Relaxed structures from a DFT study of the aqueous cleavage of the Si-Si bond of Si(SiH3)F2-SiH3 (a cluster model of silicon) by water (helped by F⁻); 3 further explicit waters

They can include metastable forms and fragments. Learned potentials proposed many of the starting structures.

The reactants' complex (3 F, 14 H, 4 O and 3 Si atoms, charge -1, singlet), relaxed in B3LYP-D4 in a continuum of water:
24
pbc="F F F"
F 0.599 1.482 -3.111
Si -0.32 0.664 -2.011
F -1.567 0.234 -2.999
Si 0.861 -1.303 -1.533
Si -1.154 2.29 -0.549
O 0.011 -3.21 2.24
F -0.938 -0.787 2.165
O 1.87 1.375 -0.329
O 1.256 0.566 2.21
O -1.879 -0.736 -0.234
H 1.045 -1.514 -0.08
H 0.129 -2.47 -2.094
H 2.199 -1.255 -2.182
H -0.914 1.974 0.876
H -0.526 3.605 -0.853
H -2.621 2.432 -0.76
H -0.356 -2.284 2.211
H 0.563 -3.273 1.447
H 2.101 2.314 -0.289
H 1.676 1.113 0.608
H 0.403 0.038 2.198
H 1.926 -0.047 2.547
H -1.555 -0.736 0.714
H -2.809 -0.47 -0.193

The products' complex (3 F, 14 H, 4 O and 3 Si atoms, charge -1, singlet), relaxed in B3LYP-D4 in a continuum of water:
24
pbc="F F F"
F -2.756 -0.333 -0.116
Si -1.952 0.502 -1.26
F -3.019 0.452 -2.49
Si -1.73 2.72 -0.565
Si -0.653 -0.935 2.358
O 1.709 1.14 -1.198
F 0.03 -2.47 -1.496
O -0.594 -0.215 -1.648
O 1.975 -2.795 0.408
O 3.008 -0.213 0.793
H -0.882 2.776 0.651
H -1.093 3.516 -1.645
H -3.065 3.295 -0.258
H -1.836 -0.332 3.022
H -1.055 -2.182 1.667
H -0.088 0.03 1.389
H 0.369 -1.25 3.387
H 0.881 0.637 -1.409
H 2.211 1.163 -2.026
H -0.289 -1.404 -1.569
H 1.272 -2.674 -0.266
H 2.331 -1.891 0.562
H 2.678 0.159 1.625
H 2.547 0.305 0.084

An intermediate (3 F, 14 H, 4 O and 3 Si atoms, charge -1, singlet), relaxed in B3LYP-D4 in a continuum of water:
24
pbc="F F F"
F -0.846 -1.435 -0.114
Si -0.337 -0.52 1.185
F 1.033 -1.603 1.366
Si -1.264 -1.1 3.268
Si 1.044 1.343 0.776
O 2.652 -2.003 -0.894
F -1.752 0.545 0.923
O -2.293 1.802 -1.442
O -0.87 -0.243 -2.684
O 1.863 -0.023 -2.711
H -1.321 0.101 4.15
H -2.666 -1.577 3.099
H -0.515 -2.155 4.004
H 0.658 2.055 -0.474
H 0.876 2.319 1.892
H 2.495 1.024 0.687
H 2.37 -1.284 -1.504
H 2.1 -1.884 -0.098
H -2.126 1.42 -0.553
H -0.915 -0.845 -1.919
H -1.831 2.654 -1.436
H -1.351 0.555 -2.363
H 2.121 0.87 -2.439
H 0.873 -0.014 -2.721

An intermediate (3 F, 14 H, 4 O and 3 Si atoms, charge -1, singlet), relaxed in B3LYP-D4 in a continuum of water:
24
pbc="F F F"
F 2.909 0.371 0.017
Si 1.201 0.561 -0.365
F -0.551 0.735 -0.713
Si 1.389 -0.556 -2.43
Si 1.436 2.888 -0.082
O -1.188 0.627 2.756
F -3.616 -0.287 1.604
O -2.479 -1.065 -0.356
O -0.59 -2.748 0.586
O 0.771 -0.379 0.999
H 1.013 0.35 -3.555
H 2.749 -1.084 -2.738
H 0.446 -1.712 -2.488
H 2.025 3.199 1.253
H 2.38 3.442 -1.097
H 0.172 3.669 -0.198
H -2.052 0.332 2.41
H -0.532 0.272 2.12
H -1.893 -1.811 -0.058
H -1.828 -0.355 -0.573
H -0.137 -3.243 -0.114
H -0.027 -1.952 0.741
H 1.544 -0.616 1.535
H -3.143 -0.634 0.745

An intermediate (3 F, 14 H, 4 O and 3 Si atoms, charge -1, singlet), relaxed in B3LYP-D4 in a continuum of water:
24
pbc="F F F"
F 2.694 1.491 -0.181
Si 1.117 1.774 -0.022
F 1.042 3.389 0.093
Si -0.148 1.109 -1.871
Si 2.442 -1.99 -1.406
O 0.699 1.124 1.402
F -1.525 -2.32 0.826
O -1.703 1.485 2.275
O 0.706 -1.7 1.327
O -3.026 -0.101 0.537
H -1.39 1.925 -1.852
H -0.491 -0.325 -1.764
H 0.599 1.384 -3.122
H 2.401 -0.779 -2.333
H 3.955 -2.201 -1.436
H 2.084 -3.04 -2.456
H 0.725 -0.727 1.469
H -0.239 1.29 1.767
H -2.263 0.948 1.651
H -1.991 2.404 2.157
H 1.281 -1.841 0.477
H -0.508 -2.034 1.048
H -3.934 -0.318 0.797
H -2.526 -0.947 0.617
